Relaxed structures from a DFT study of these cases:
- N on O's site with added H near the interface of amorphous HfO2 on amorphous InGaZn4O7
- N on O's site near the interface of amorphous HfO2 on amorphous InGaZn4O7

They can include metastable forms and reference structures, such as a clean host or a free molecule. Learned potentials proposed many of the starting structures, and made any amorphous part.

A periodic cell (Ga11HHf40In11NO156Zn44, charge +4), relaxed in r2SCAN:
264
Lattice="11 0 0 0 11 0 0 0 26.5684" pbc="T T T"
O 4.397 8.644 0.136
O 10.924 7.177 0.576
O 2.946 6.514 0.659
In 1.545 2.542 0.828
O 6.767 9.008 0.929
O 9.723 9.553 0.864
Zn 0.2 10.813 1.022
Zn 7.316 7.146 1.113
O 6.174 5.569 1.294
O 5.202 0.026 1.518
Zn 5.899 1.848 1.463
O 1.354 4.49 1.49
Zn 2.86 8.395 1.455
O 1.855 9.978 1.572
In 7.988 10.55 1.576
Zn 4.409 5.98 1.941
O 10.896 1.604 1.97
Zn 3.355 0.071 2.123
Zn 10.152 7.971 2.194
O 7.8 1.478 2.27
O 2.661 1.862 2.453
Zn 5.544 9.189 2.532
O 5.413 3.281 2.634
O 8.919 4.129 2.626
Ga 9.325 2.365 2.716
Zn 6.953 4.392 2.662
O 8.415 7.246 2.775
O 4.285 7.791 2.821
Zn 1.47 5.137 3.27
O 3.45 5.409 3.609
O 7.087 9.971 3.604
Zn 0.993 1.782 3.677
O 0.102 6.454 3.65
In 3.725 3.204 3.752
O 10.262 9.121 3.932
O 4.054 10.498 3.945
In 9.071 5.673 4.093
Zn 5.814 0.23 4.404
Zn 8.183 8.598 4.391
O 9.938 1.812 4.46
O 1.71 3.457 4.451
Ga 3.708 7.063 4.496
O 7.125 4.844 4.62
O 2.213 8.269 4.566
Zn 10.1 10.89 4.69
Ga 0.42 7.891 4.756
O 1.28 0.248 5.044
O 5.021 2.001 5.026
Ga 2.75 9.989 5.066
Zn 6.343 3.323 5.358
O 8.296 7.151 5.661
O 5.075 7.333 5.678
O 10.019 4.853 5.846
Zn 0.993 4.54 5.95
Zn 9.534 2.964 6.047
Zn 6.541 6.098 6.085
O 8.962 10.371 6.192
O 2.312 5.887 6.344
O 6.035 10.839 6.437
Ga 1.177 1.258 6.616
O 0.1 7.816 6.563
Zn 5.403 8.968 6.637
Zn 4.688 1.316 6.789
O 7.773 2.318 6.757
O 3.372 9.508 6.758
O 5.367 4.39 6.853
Ga 7.719 0.424 6.997
O 0.37 2.844 6.962
In 9.475 6.444 7.278
Zn 10.231 9.416 7.329
O 2.861 1.13 7.362
Zn 3.684 5.072 7.446
Zn 1.973 7.405 7.503
O 0.291 0.04 7.731
O 7.611 5.469 7.958
O 6.409 8.241 8.227
In 6.683 3.524 8.288
Ga 2.665 10.376 8.287
O 5.199 1.992 8.596
O 10.68 5.482 8.732
Zn 0.565 3.751 8.759
O 3.61 6.662 8.791
O 9.567 8.233 8.827
O 1.734 8.825 8.803
O 7.712 0.122 8.862
O 2.537 4 8.936
Zn 3.233 2.221 9.21
Zn 4.602 8.248 9.193
Zn 5.781 0.332 9.443
O 4.238 10.141 9.418
Ga 0.207 0.735 9.451
In 6.585 6.239 9.589
In 7.815 9.102 9.597
O 2.032 0.583 9.735
O 10.621 2.386 9.831
O 7.522 3.166 10.231
O 5.301 4.658 10.213
In 0.306 8.825 10.262
In 3.309 5.391 10.434
Ga 10.135 5.934 10.393
O 10.158 10.585 10.424
Zn 8.206 1.362 10.515
O 5.883 7.852 10.685
O 8.31 6.21 10.894
Zn 5.598 2.757 11.031
O 6.428 0.803 11.216
O 3.818 1.878 11.222
O 0.193 7.098 11.322
In 3.355 10.792 11.293
Zn 8.343 4.278 11.578
O 10.322 4.487 11.599
O 8.071 9.264 11.685
Zn 10.724 2.583 11.765
O 1.567 9.783 11.829
O 2.223 4.562 12.031
O 3.578 6.903 12.155
Zn 9.451 10.555 12.244
Ga 5.107 7.921 12.344
O 9.073 1.523 12.424
Zn 2.558 2.699 12.38
Zn 8.196 7.486 12.513
O 4.681 9.713 12.534
Zn 2.21 8.228 12.718
Zn 6.521 10.487 12.684
O 0.923 1.73 13.022
Zn 0.201 5.597 12.968
H 6.373 3.152 13.135
O 5.503 3.583 13.198
O 6.368 7.084 13.418
O 8.146 4.083 13.504
Zn 2.902 5.52 13.508
Zn 1.076 10.75 13.74
O 9.473 6.696 13.788
Zn 6.439 5.175 13.903
O 1.323 6.966 13.943
O 10.184 9.934 13.947
O 6.117 1.05 14
Ga 8.661 2.381 14.066
O 2.952 2.733 14.332
O 7.206 9.557 14.329
Zn 10.703 8.062 14.44
O 2.379 9.404 14.386
O 10.883 4.236 14.543
N 6.988 1.709 14.858
Hf 4.782 2.387 14.961
Hf 0.961 2.542 15.038
Hf 9.27 5.278 15.314
O 3.114 5.696 15.331
O 4.492 8.217 15.303
O 9.831 1.8 15.401
Zn 3.9 10.151 15.376
Hf 8.784 10.228 15.422
O 7.251 5.902 15.517
Hf 6.548 7.897 15.51
O 1.231 0.614 15.588
Hf 2.506 7.671 15.701
O 7.413 0.866 16.067
O 5.054 3.939 16.138
O 8.581 8.306 16.069
O 4.573 0.798 16.186
O 8.247 3.794 16.234
O 0.596 8.228 16.239
O 1.787 3.383 16.73
O 6.088 9.393 16.997
O 10.02 10.121 16.963
Hf 3.31 4.799 17.124
O 9.797 6.053 17.052
O 2.884 9.344 17.11
O 5.738 6.806 17.159
Hf 1.173 10.552 17.291
Hf 8.867 2.213 17.389
Hf 6.643 4.915 17.404
O 3.04 6.777 17.616
Hf 10.116 8 17.603
Hf 5.888 0.305 17.695
Hf 4.607 8.226 18.015
O 10.199 3.596 18.215
O 2.099 0.979 18.264
O 10.493 1.102 18.26
O 7.331 3.138 18.395
O 7.774 0.593 18.543
O 4.844 4.587 18.502
Hf 0.975 2.553 18.607
O 7.704 6.014 18.8
O 8.703 8.755 18.892
O 0.344 9.378 18.889
O 4.785 10.136 18.931
O 2.287 4.224 19.115
O 5.229 1.712 19.196
O 0.142 6.692 19.189
Hf 9.508 5.236 19.292
Hf 9.45 10.65 19.519
O 5.513 7.642 19.779
Hf 4.21 3.52 20.108
Hf 7.201 2.201 20.314
Hf 7.601 7.799 20.277
Hf 1.594 5.76 20.369
Hf 4.373 0.21 20.543
O 8.569 3.842 20.533
O 8.991 1.302 20.647
O 0.605 2.277 20.569
O 2.641 7.585 20.648
O 2.422 10.598 20.637
Hf 1.199 9.051 20.686
O 10.832 4.798 20.904
O 8.916 6.561 21.012
O 3.345 1.944 21.074
O 5.893 3.598 21.119
O 10.85 10.561 21.115
O 8.357 9.652 21.201
O 6.223 0.635 21.335
O 3.449 5.036 21.301
Hf 9.921 2.868 21.668
Hf 4.651 7.515 21.675
O 4.672 9.613 21.836
Hf 1.585 1.048 21.878
O 10.967 8.011 22.067
O 6.665 8.14 22.138
O 1.338 5.925 22.452
O 5.75 6.005 22.568
Hf 10.052 6.043 22.636
O 7.822 2.603 22.657
Hf 6.54 10.168 22.696
O 1.648 3.166 22.922
O 1.623 9.676 22.918
Hf 9.861 9.922 22.854
O 10.816 1.263 23.003
Hf 6.528 4.188 23.013
Hf 2.857 4.615 23.247
O 10.227 4.04 23.323
O 3.556 7.385 23.374
O 8.191 5.547 23.501
Hf 1.51 7.706 23.548
O 8.269 10.94 23.543
O 4.606 3.559 23.646
O 2.562 0.945 23.679
O 8.869 8.248 23.712
Hf 7.054 7.196 24.084
O 5.715 0.68 24.176
O 10.905 6.767 24.548
O 6.043 8.988 24.485
Hf 0.421 2.558 24.575
Hf 7.723 1.547 24.675
O 10.786 9.714 24.708
Hf 4.092 1.915 24.861
O 2.392 5.765 24.871
Hf 1.871 10.485 24.916
O 7.162 3.615 24.989
Zn 9.077 4.203 25.035
O 9.494 2.133 25.199
O 5.579 6.145 25.203
O 2.149 8.495 25.311
O 2.369 2.998 25.484
Hf 3.899 7.201 25.482
Hf 9.822 8.176 25.68
O 3.653 0.082 25.798
O 10.925 4.17 25.83
O 8.141 7.117 25.893
O 0.859 0.926 25.994
Hf 5.544 10.216 26.099
O 7.281 0.395 26.282
Zn 5.889 4.441 26.27
O 5.094 2.643 26.407
Hf 1.071 5.696 26.477

A periodic cell (Ga11HHf40In11NO156Zn44, charge +2), relaxed in r2SCAN:
264
Lattice="11 0 0 0 11 0 0 0 26.5684" pbc="T T T"
O 4.366 8.59 0.133
O 10.896 7.115 0.549
O 2.925 6.465 0.654
O 9.71 9.496 0.843
In 1.516 2.473 0.852
O 6.742 8.959 0.918
Zn 0.19 10.752 1.036
Zn 7.318 7.102 1.098
O 6.175 5.528 1.288
Zn 5.888 1.778 1.429
O 1.312 4.438 1.485
Zn 2.85 8.344 1.475
O 5.16 10.965 1.509
O 1.837 9.921 1.615
In 7.976 10.497 1.558
Zn 4.423 5.982 1.948
O 10.895 1.54 2.004
Zn 3.334 0.018 2.18
Zn 10.163 7.934 2.183
O 7.812 1.422 2.275
O 2.658 1.823 2.476
Zn 5.527 9.137 2.537
O 5.424 3.231 2.575
O 8.938 4.089 2.628
Ga 9.326 2.321 2.744
Zn 6.959 4.346 2.666
O 8.43 7.206 2.759
O 4.249 7.762 2.861
Zn 1.495 5.123 3.241
O 3.476 5.369 3.588
O 0.14 6.476 3.631
O 7.085 9.922 3.58
Zn 1.004 1.768 3.719
In 3.77 3.172 3.743
O 10.25 9.135 3.928
O 4.067 10.518 4.002
In 9.104 5.646 4.093
Zn 5.859 0.212 4.405
O 1.749 3.458 4.443
Zn 8.198 8.574 4.381
O 9.96 1.819 4.495
O 7.165 4.808 4.605
Ga 3.656 6.994 4.581
O 2.224 8.309 4.596
Ga 0.429 7.923 4.748
Zn 10.096 10.891 4.75
O 5.088 2.008 5.02
O 1.301 0.245 5.097
Ga 2.787 9.998 5.148
Zn 6.437 3.295 5.451
O 8.338 7.134 5.65
O 5.115 7.323 5.661
Zn 1.087 4.592 5.925
O 10.099 4.886 5.85
Zn 9.594 2.991 6.106
Zn 6.591 6.082 6.067
O 2.434 6.011 6.194
O 8.954 10.377 6.24
O 6.085 10.812 6.417
O 0.141 7.859 6.562
Ga 1.212 1.282 6.659
Zn 5.457 8.94 6.651
Zn 4.734 1.272 6.766
O 7.822 2.341 6.799
O 5.438 4.44 6.84
O 3.422 9.477 6.84
O 0.464 2.916 6.953
Ga 7.725 0.446 7.071
In 9.54 6.479 7.296
O 2.907 1.102 7.372
Zn 3.763 5.177 7.378
Zn 2.096 7.556 7.443
Zn 10.289 9.473 7.365
O 0.195 0.188 7.753
O 7.712 5.459 7.948
O 6.461 8.252 8.253
In 6.649 3.574 8.392
Ga 2.775 10.429 8.417
O 5.274 1.966 8.505
Zn 0.666 3.848 8.748
O 3.621 6.772 8.723
O 2.642 4.083 8.767
O 10.767 5.572 8.78
O 9.587 8.288 8.829
O 1.688 8.95 8.76
O 7.666 0.161 8.941
Zn 3.329 2.308 9.179
Zn 4.657 8.302 9.264
Ga 0.278 0.848 9.481
In 6.716 6.342 9.539
O 4.288 10.183 9.586
Zn 5.767 0.492 9.665
In 7.843 9.161 9.657
O 2.09 0.653 9.787
O 10.774 2.525 9.864
O 5.431 4.748 10.051
In 0.298 8.955 10.248
O 7.541 3.12 10.299
In 3.416 5.396 10.329
O 10.159 10.713 10.401
Ga 10.244 6.028 10.457
Zn 8.264 1.332 10.612
O 5.978 7.898 10.717
O 8.387 6.211 10.901
O 3.98 2.051 11.018
O 0.291 7.241 11.343
O 6.519 0.799 11.446
Zn 5.741 2.882 11.355
Zn 8.424 4.292 11.53
In 3.441 10.968 11.518
O 10.386 4.554 11.644
O 8.263 9.157 11.689
Zn 10.892 2.654 11.795
O 1.609 9.861 11.838
O 2.373 4.428 11.862
O 3.556 6.959 11.971
Ga 5.112 7.91 12.333
Zn 9.495 10.532 12.25
O 9.262 1.523 12.394
Zn 2.836 2.649 12.524
Zn 2.038 8.123 12.548
Zn 8.1 7.43 12.575
O 4.759 9.666 12.7
Zn 6.508 10.706 13.039
O 1.074 1.836 13.078
Zn 0.1 5.525 13.134
O 5.623 3.56 13.224
Zn 2.877 5.475 13.317
O 3.839 0.958 13.455
H 7.16 3.825 13.482
O 8.169 3.939 13.47
O 6.238 7.025 13.49
Zn 1.132 10.769 13.742
O 9.442 6.632 13.804
O 1.375 6.793 13.894
O 10.221 9.9 13.943
Ga 8.608 2.169 14.047
Zn 5.58 5.256 14.294
O 2.298 9.277 14.346
O 7.224 9.442 14.345
Zn 10.69 8.013 14.404
N 7 1.278 14.589
O 10.79 4.188 14.629
Hf 4.869 2.208 14.681
O 2.949 3.205 14.658
Zn 4.034 10.205 14.678
O 3.66 5.845 14.98
Hf 0.998 2.564 15.06
O 9.797 1.691 15.417
Hf 9.151 5.236 15.367
Hf 8.805 10.202 15.409
O 7.176 5.821 15.479
O 4.519 8.396 15.521
O 1.302 0.63 15.587
Hf 2.523 7.652 15.613
Hf 6.578 7.845 15.558
O 5.209 3.853 15.945
O 7.389 0.779 15.984
O 4.7 0.697 16.054
O 8.599 8.245 16.064
O 8.172 3.699 16.201
O 0.548 7.839 16.153
Hf 3.369 4.633 16.684
O 1.651 3.459 16.828
O 10.178 9.985 16.811
O 5.685 6.712 17.13
O 6.223 9.293 17.133
O 9.599 5.967 17.156
O 2.683 9.152 17.205
O 3.009 6.53 17.343
Hf 1.212 10.561 17.299
Hf 8.819 2.136 17.354
Hf 6.573 4.827 17.374
Hf 5.862 0.227 17.604
Hf 10.144 7.931 17.579
Hf 4.533 8.22 17.87
O 10.45 1.01 18.235
O 2.086 1.012 18.28
O 10.089 3.52 18.258
O 4.672 4.399 18.289
O 7.28 3.097 18.386
O 7.767 0.546 18.462
Hf 0.893 2.548 18.626
O 4.637 10.113 18.815
O 7.558 5.947 18.867
O 8.69 8.712 18.865
O 0.29 9.356 18.883
O 5.195 1.654 19.16
O 0.092 6.638 19.168
O 2.157 4.07 19.324
Hf 9.399 5.199 19.294
Hf 9.406 10.604 19.519
O 5.424 7.618 19.714
Hf 4.112 3.468 20.013
Hf 7.517 7.746 20.191
Hf 7.116 2.158 20.269
Hf 1.522 5.702 20.346
Hf 4.311 0.155 20.462
O 8.909 1.256 20.625
O 0.503 2.213 20.591
O 8.463 3.809 20.565
O 2.577 7.545 20.594
O 2.351 10.572 20.611
Hf 1.154 9.009 20.661
O 10.736 4.764 20.904
O 3.305 1.896 21.046
O 8.858 6.552 20.988
O 5.803 3.542 21.079
O 10.787 10.508 21.127
O 3.483 5.09 21.244
O 8.279 9.611 21.184
O 6.155 0.572 21.291
Hf 4.585 7.423 21.594
Hf 9.833 2.815 21.667
O 4.609 9.549 21.766
Hf 1.541 1.023 21.857
O 10.924 7.97 22.052
O 6.596 8.071 22.088
O 1.295 5.883 22.422
O 5.703 5.942 22.565
Hf 9.995 6.003 22.604
Hf 6.462 10.105 22.643
O 7.765 2.521 22.66
Hf 9.774 9.839 22.823
O 1.671 3.174 22.935
O 1.626 9.618 22.902
O 10.784 1.248 22.997
Hf 6.483 4.119 22.967
Hf 2.882 4.638 23.182
O 10.194 3.99 23.314
O 3.51 7.299 23.337
O 8.141 5.483 23.464
Hf 1.47 7.662 23.522
O 8.198 10.859 23.539
O 4.576 3.509 23.637
O 2.477 0.928 23.685
O 8.823 8.154 23.669
Hf 6.99 7.13 24.033
O 5.664 0.624 24.162
O 10.874 6.707 24.526
O 5.985 8.925 24.459
Hf 0.409 2.521 24.558
Hf 7.681 1.492 24.654
O 10.739 9.636 24.661
Hf 4.04 1.873 24.847
O 2.374 5.695 24.861
Hf 1.82 10.434 24.891
O 7.123 3.566 24.969
Zn 9.04 4.139 25.008
O 9.457 2.075 25.171
O 5.534 6.096 25.197
O 2.114 8.442 25.291
O 2.329 2.919 25.535
Hf 3.858 7.155 25.466
Hf 9.788 8.101 25.651
O 3.611 0.016 25.764
O 10.886 4.119 25.822
O 8.099 7.063 25.859
O 0.809 0.851 25.995
Hf 5.502 10.162 26.079
O 7.227 0.359 26.285
Zn 5.863 4.392 26.263
O 5.066 2.587 26.382
Hf 1.048 5.63 26.46

A periodic cell (Ga11HHf40In11NO156Zn44, charge +1, net moment 1 μB), relaxed in r2SCAN:
264
Lattice="11 0 0 0 11 0 0 0 26.5684" pbc="T T T"
O 4.391 8.617 0.136
O 10.954 7.106 0.541
O 2.961 6.47 0.654
In 1.465 2.507 0.846
O 6.774 8.962 0.918
O 9.726 9.483 0.874
Zn 7.332 7.105 1.098
Zn 0.17 10.768 1.051
O 6.184 5.539 1.315
Zn 5.913 1.798 1.416
Zn 2.862 8.357 1.436
O 1.297 4.471 1.476
O 1.864 9.95 1.527
O 5.189 10.984 1.494
In 7.996 10.507 1.565
O 10.864 1.556 2.03
Zn 4.431 6.006 1.957
Zn 3.346 0.063 2.112
Zn 10.177 7.913 2.162
O 7.8 1.431 2.306
O 2.634 1.848 2.466
Zn 5.527 9.167 2.503
O 5.412 3.233 2.585
O 8.914 4.109 2.665
Zn 6.937 4.357 2.689
Ga 9.304 2.342 2.77
O 8.436 7.234 2.775
O 4.25 7.795 2.87
Zn 1.491 5.169 3.218
O 3.468 5.413 3.613
O 0.133 6.514 3.63
O 7.074 9.949 3.581
Zn 0.995 1.805 3.71
In 3.741 3.199 3.728
O 10.249 9.174 3.931
O 4.056 10.565 3.95
In 9.071 5.685 4.103
Zn 5.842 0.245 4.389
O 1.721 3.501 4.431
Zn 8.194 8.613 4.38
O 9.939 1.852 4.52
O 7.12 4.857 4.624
Ga 3.664 7.052 4.582
O 2.223 8.351 4.64
Ga 0.425 7.96 4.743
Zn 10.085 10.925 4.742
O 5.043 2.046 5.029
O 1.303 0.298 5.096
Ga 2.794 10.06 5.119
Zn 6.37 3.351 5.466
O 8.277 7.182 5.668
O 5.073 7.395 5.72
O 10.059 4.942 5.849
Zn 1.056 4.642 5.91
Zn 9.56 3.052 6.096
Zn 6.535 6.136 6.074
O 8.946 10.418 6.236
O 2.396 6.027 6.25
O 6.096 10.88 6.411
O 0.094 7.873 6.547
Ga 1.183 1.349 6.643
Zn 5.433 9.015 6.718
Zn 4.689 1.283 6.76
O 7.79 2.434 6.796
O 3.481 9.681 6.809
O 0.432 2.978 6.931
O 5.376 4.516 6.857
Ga 7.737 0.538 7.031
In 9.478 6.529 7.3
Zn 10.319 9.523 7.342
O 2.858 1.232 7.417
Zn 3.717 5.24 7.483
Zn 1.977 7.512 7.498
O 0.148 0.27 7.732
O 7.638 5.546 8.007
In 6.591 3.667 8.404
O 6.41 8.361 8.359
Ga 2.746 10.503 8.387
O 5.242 2.04 8.485
O 1.614 9.047 8.64
Zn 0.602 3.862 8.727
O 10.716 5.587 8.734
O 3.474 6.855 8.831
O 9.597 8.342 8.806
O 7.698 0.291 8.899
O 2.562 4.142 8.851
Zn 3.288 2.362 9.17
Zn 4.599 8.338 9.403
Ga 0.224 0.888 9.472
O 4.237 10.243 9.549
Zn 5.727 0.535 9.573
In 6.682 6.434 9.63
In 7.903 9.294 9.583
O 2.03 0.668 9.82
O 10.656 2.552 9.818
O 5.276 4.861 10.004
In 0.341 8.989 10.232
O 7.359 3.281 10.421
In 3.239 5.462 10.441
Ga 10.262 6.006 10.44
O 10.18 10.694 10.403
Zn 8.076 1.481 10.613
O 8.432 6.294 10.883
O 5.822 7.843 10.852
O 3.935 2.15 11.016
O 0.495 7.172 11.138
O 6.475 0.589 11.336
Zn 5.495 3.321 11.325
In 3.446 10.987 11.499
O 8.218 9.211 11.65
Zn 8.383 4.409 11.653
O 10.365 4.602 11.665
Zn 10.738 2.683 11.758
O 1.692 9.738 11.877
O 2.17 4.536 12.031
O 3.608 6.708 12.205
Zn 9.488 10.661 12.223
O 9.089 1.618 12.328
Zn 2.072 7.92 12.313
Zn 2.62 2.619 12.383
Zn 6.6 10.119 12.542
Zn 8.229 7.458 12.568
Ga 5.055 7.771 12.594
O 4.689 9.59 12.554
H 6.444 1.419 12.956
O 0.916 1.772 12.964
Zn 0.537 5.408 13.056
O 5.085 3.906 13.187
O 3.704 0.879 13.436
O 6.495 6.951 13.42
O 8.172 4.173 13.553
Zn 3.367 5.049 13.608
Zn 1.105 10.815 13.679
O 1.348 7.043 13.842
O 10.199 9.931 13.839
N 6.581 1.814 13.909
O 9.471 6.733 13.875
Ga 8.422 2.373 13.981
Zn 6.408 5.02 13.997
O 7.125 9.542 14.304
O 2.777 3.156 14.363
Zn 10.754 8.094 14.381
Zn 4.112 10.192 14.525
O 10.848 4.298 14.593
O 4.504 8.134 14.736
Hf 4.6 2.24 14.753
O 2.204 9.605 14.819
Hf 0.925 2.613 14.996
O 9.592 1.7 15.232
Hf 9.228 5.301 15.335
O 3.068 5.689 15.445
Hf 8.749 10.245 15.368
O 1.102 0.751 15.545
Hf 2.577 7.65 15.484
Hf 6.466 7.815 15.538
O 7.206 5.869 15.618
O 4.744 0.656 16.01
O 4.995 3.749 16.07
O 8.468 8.332 16.116
O 8.171 3.745 16.201
O 0.654 7.917 16.206
O 7.573 0.527 16.403
O 10.27 9.976 16.6
O 1.734 3.267 16.773
Hf 1.34 10.246 16.875
O 5.361 6.598 17.026
O 5.897 9.117 17.005
Hf 3.303 4.595 17.149
O 9.789 6.021 17.13
O 2.913 8.794 17.201
Hf 8.733 2.078 17.26
Hf 6.567 4.72 17.39
Hf 10.107 8.015 17.505
Hf 5.872 0.079 17.631
O 1.947 0.689 18.08
O 10.217 3.504 18.093
Hf 4.47 7.937 18.211
O 10.188 1.016 18.269
O 7.241 2.917 18.341
O 2.932 6.245 18.281
Hf 0.896 2.288 18.517
O 4.854 4.295 18.505
O 7.655 5.814 18.734
O 0.314 9.405 18.667
O 7.557 0.368 18.892
O 8.725 8.688 18.901
O 4.759 9.907 18.946
O 5.105 1.504 19.188
O 2.307 3.814 19.166
Hf 9.534 5.107 19.19
O 0.26 6.855 19.298
Hf 9.383 10.607 19.559
O 5.63 7.432 19.837
Hf 4.182 3.24 20.087
Hf 1.824 5.681 20.071
Hf 7.202 2.006 20.31
Hf 7.653 7.708 20.3
O 8.63 3.655 20.405
Hf 1.074 8.783 20.39
O 0.63 2.005 20.523
Hf 4.356 10.985 20.538
O 2.759 7.571 20.587
O 2.397 10.318 20.555
O 10.938 4.679 20.728
O 8.982 1.133 20.818
O 8.971 6.415 20.926
O 5.887 3.422 21.104
O 10.879 10.357 21.058
O 3.329 1.676 21.171
O 3.546 4.987 21.175
O 8.349 9.527 21.268
O 6.178 0.509 21.39
Hf 10.008 2.743 21.571
Hf 4.682 7.393 21.675
Hf 1.582 0.72 21.842
O 4.699 9.458 21.882
O 10.947 7.99 22.058
O 6.702 7.998 22.162
O 1.398 5.949 22.301
Hf 10.208 5.898 22.464
O 5.73 5.888 22.634
O 7.84 2.527 22.661
Hf 6.578 10.05 22.716
Hf 9.878 9.872 22.847
O 10.834 1.154 22.946
O 1.725 3.255 22.956
Hf 6.54 4.074 22.968
O 1.64 9.719 22.997
Hf 2.946 4.681 23.133
O 10.293 3.945 23.202
O 8.265 5.49 23.427
O 3.556 7.292 23.358
Hf 1.525 7.708 23.469
O 8.275 10.89 23.548
O 4.618 3.486 23.626
O 2.363 0.996 23.78
O 8.828 8.27 23.778
Hf 7.102 7.079 24.092
O 5.719 0.588 24.215
Hf 0.535 2.469 24.488
O 10.946 6.713 24.469
O 6.037 8.883 24.5
Hf 7.755 1.511 24.647
O 10.78 9.669 24.73
Hf 4.059 1.89 24.85
Zn 9.136 4.146 24.899
O 2.451 5.682 24.852
O 7.183 3.582 24.965
Hf 1.841 10.431 24.994
O 9.541 2.094 25.103
O 5.594 6.112 25.252
O 2.141 8.414 25.289
Hf 3.909 7.165 25.467
O 2.394 2.911 25.588
Hf 9.847 8.092 25.635
O 10.98 4.102 25.742
O 3.659 0.028 25.766
O 8.184 6.997 25.906
O 0.816 0.872 26.053
Hf 5.557 10.183 26.055
O 7.292 0.377 26.299
Zn 5.91 4.401 26.26
O 5.117 2.602 26.371
Hf 1.096 5.633 26.405
